Relaxed crystal structures

SbAsF8 (P1), relaxed in r2SCAN+D4:
{"group": "P1", "cell": {"a": 4.85, "b": 4.998, "c": 6.218, "alpha": 100.27, "beta": 99.68, "gamma": 89.96}, "sites": [["Sb", "1a", 0, 0, 0], ["As", "1a", 0.4992, 0.5116, 0.4353], ["F", "1a", 0.3277, 0.2148, 0.2111], ["F", "1a", 0.7065, 0.7997, 0.7954], ["F", "1a", 0.8063, 0.3253, 0.0423], ["F", "1a", 0.2407, 0.7069, 1.018], ["F", "1a", 0.8713, 0.9203, 0.2503], ["F", "1a", 0.1633, 0.1022, 0.7759], ["F", "1a", 0.6205, 0.2714, 0.5868], ["F", "1a", 0.1877, 0.5552, 0.53]]}

Hg3(AsF6)2 (C2/m), relaxed in r2SCAN+D4:
{"group": "C2/m", "cell": {"a": 8.386, "b": 7.858, "c": 9.3, "beta": 115.28}, "sites": [["Hg", "2a", 0, 0, 0], ["Hg", "4i", 0.2286, 0, 0.294], ["As", "4i", 0.3278, 0, 0.7285], ["F", "4i", 0.4034, 0, 0.5742], ["F", "4i", 0.2549, 0, 0.8757], ["F", "8j", 0.1766, 0.1557, 0.6222], ["F", "8j", 0.4838, 0.1556, 0.8236]]}

TaAsF8 (P1), relaxed in r2SCAN+D4:
{"group": "P1", "cell": {"a": 4.836, "b": 5.012, "c": 6.286, "alpha": 98.68, "beta": 98.44, "gamma": 88.5}, "sites": [["Ta", "1a", 0, 0, 0], ["As", "1a", 0.4989, 0.501, 0.4214], ["F", "1a", 0.3263, 0.214, 0.2347], ["F", "1a", 0.7323, 0.8132, 0.796], ["F", "1a", 0.8202, 0.3369, 0.0524], ["F", "1a", 0.2636, 0.7206, 0.0399], ["F", "1a", 0.8705, 0.9247, 0.2535], ["F", "1a", 0.2051, 0.1263, 0.8072], ["F", "1a", 0.6396, 0.2816, 0.5921], ["F", "1a", 0.1993, 0.5697, 0.5375]]}

TaAsF8 (P21/m), relaxed in r2SCAN+D4:
{"group": "P2_1/m", "cell": {"a": 4.757, "b": 8.277, "c": 7.672, "beta": 99.04}, "sites": [["Ta", "2e", -0.0084, 0.25, 0.1493], ["As", "2e", 0.415, 0.25, 0.6284], ["F", "2e", 0.7151, 0.25, 0.9508], ["F", "2e", 0.3156, 0.25, 0.3852], ["F", "4f", 0.8359, 0.0889, 0.2788], ["F", "4f", 0.2345, 0.0952, 0.0732], ["F", "4f", 0.6593, 0.1005, 0.6192]]}

WAsOF7 (P1), relaxed in r2SCAN+D4:
{"group": "P1", "cell": {"a": 4.779, "b": 4.909, "c": 6.594, "alpha": 101.06, "beta": 100.2, "gamma": 88.4}, "sites": [["W", "1a", 0.988, 0.992, 0.991], ["As", "1a", 0.5083, 0.5101, 0.4485], ["F", "1a", 0.338, 0.244, 0.2348], ["O", "1a", 0.7374, 0.8049, 0.8093], ["F", "1a", 0.8139, 0.3349, 0.0444], ["F", "1a", 0.2685, 0.7289, 0.0329], ["F", "1a", 0.8871, 0.9346, 0.2397], ["F", "1a", 0.1973, 0.13, 0.8238], ["F", "1a", 0.6294, 0.2581, 0.5894], ["F", "1a", 0.1951, 0.57, 0.5453]]}

WAsOF7 (P1), relaxed in r2SCAN+D4:
{"group": "P1", "cell": {"a": 5.03, "b": 4.962, "c": 8.18, "alpha": 120.36, "beta": 64.56, "gamma": 120.57}, "sites": [["W", "1a", 0.964, 0.993, 0.978], ["As", "1a", 0.1695, 0.1958, 0.4488], ["O", "1a", 0.768, 0.9094, 0.8261], ["F", "1a", 0.2409, 0.1049, 0.1942], ["F", "1a", 0.9514, 0.4095, 0.1634], ["F", "1a", 0.0625, 0.6103, 0.861], ["F", "1a", 0.6386, 0.8102, 0.1592], ["F", "1a", 0.3758, 0.2173, 0.8669], ["F", "1a", 0.4443, 0.6002, 0.4858], ["F", "1a", 0.8543, 0.3015, 0.5082]]}

WAsOF7 (P-1), relaxed in r2SCAN+D4:
{"group": "P-1", "cell": {"a": 4.777, "b": 7.378, "c": 8.695, "alpha": 81.87, "beta": 96.94, "gamma": 97.46}, "sites": [["W", "2i", 0.9695, 0.6773, 0.2377], ["As", "2i", 0.4928, 0.1555, 0.2167], ["O", "2i", 0.7119, 0.4994, 0.2223], ["F", "2i", 0.3191, 0.9195, 0.2493], ["F", "2i", 0.8077, 0.858, 0.0908], ["F", "2i", 0.2294, 0.5719, 0.3857], ["F", "2i", 0.8505, 0.7949, 0.3875], ["F", "2i", 0.1877, 0.6458, 0.0827], ["F", "2i", 0.6053, 0.1569, 0.4102], ["F", "2i", 0.1765, 0.2428, 0.2237]]}

WAsOF7 (P21/m), relaxed in r2SCAN+D4:
{"group": "P2_1/m", "cell": {"a": 4.7, "b": 8.462, "c": 7.38, "beta": 93.27}, "sites": [["W", "2e", 0.0511, 0.25, 0.2011], ["As", "2e", 0.5269, 0.25, 0.7283], ["O", "2e", 0.2537, 0.25, 0.3968], ["F", "2e", 0.7697, 0.25, 0.9276], ["F", "4f", 0.2163, 0.597, 0.7531], ["F", "4f", 0.2352, 0.1013, 0.064], ["F", "4f", 0.2852, 0.6021, 0.3706]]}

Au(AsF6)F2 (P-1), relaxed in r2SCAN+D4:
{"group": "P-1", "cell": {"a": 5.413, "b": 7.954, "c": 6.888, "alpha": 71.78, "beta": 84.05, "gamma": 89}, "sites": [["Au", "2i", 0.129, 0.2619, 0.0358], ["As", "2i", 0.2429, 0.8086, 0.3359], ["F", "2i", 0.1068, 0.0376, 0.2795], ["F", "2i", 0.1621, 0.8323, 0.0669], ["F", "2i", 0.3964, 0.3389, 0.1393], ["F", "2i", 0.1361, 0.4775, 0.8196], ["F", "2i", 0.5108, 0.9153, 0.2075], ["F", "2i", 0.9446, 0.7401, 0.4197], ["F", "2i", 0.3085, 0.823, 0.5644], ["F", "2i", 0.353, 0.606, 0.3548]]}

Au(AsF6)F2 (P-1), relaxed in r2SCAN+D4:
{"group": "P-1", "cell": {"a": 6.32, "b": 4.938, "c": 10.731, "alpha": 93.42, "beta": 77.68, "gamma": 111.42}, "sites": [["Au", "2i", 0.264, 0.0107, 0.0691], ["As", "2i", 0.2978, 0.5183, 0.3279], ["F", "2i", 1.0472, 0.2398, -0.0838], ["F", "2i", 0.4968, 0.7353, 0.2019], ["F", "2i", 0.6077, 0.2575, 0.0414], ["F", "2i", 0.0728, 0.2563, 0.4193], ["F", "2i", 0.1494, 0.2822, 0.1723], ["F", "2i", 0.4172, 0.717, 0.4441], ["F", "2i", 0.4522, 0.2918, 0.301], ["F", "2i", 0.1147, 0.6913, 0.3111]]}

Au(AsF6)F2 (P-1), relaxed in r2SCAN+D4:
{"group": "P-1", "cell": {"a": 5.776, "b": 7.544, "c": 9.815, "alpha": 54.91, "beta": 113.37, "gamma": 126.22}, "sites": [["Au", "2i", 0.2919, 0.0613, 0.1053], ["As", "2i", 0.4002, 0.3538, 0.3201], ["F", "2i", 0.9786, 0.1615, 1], ["F", "2i", 0.5594, 0.951, 0.186], ["F", "2i", 0.5555, 0.2863, 0.2043], ["F", "2i", 0.2611, 0.4881, 0.1188], ["F", "2i", 0.1142, 0.07, 0.3435], ["F", "2i", 0.5765, 0.2177, 0.4974], ["F", "2i", 0.7239, 0.6248, 0.2679], ["F", "2i", 0.2632, 0.4123, 0.4032]]}
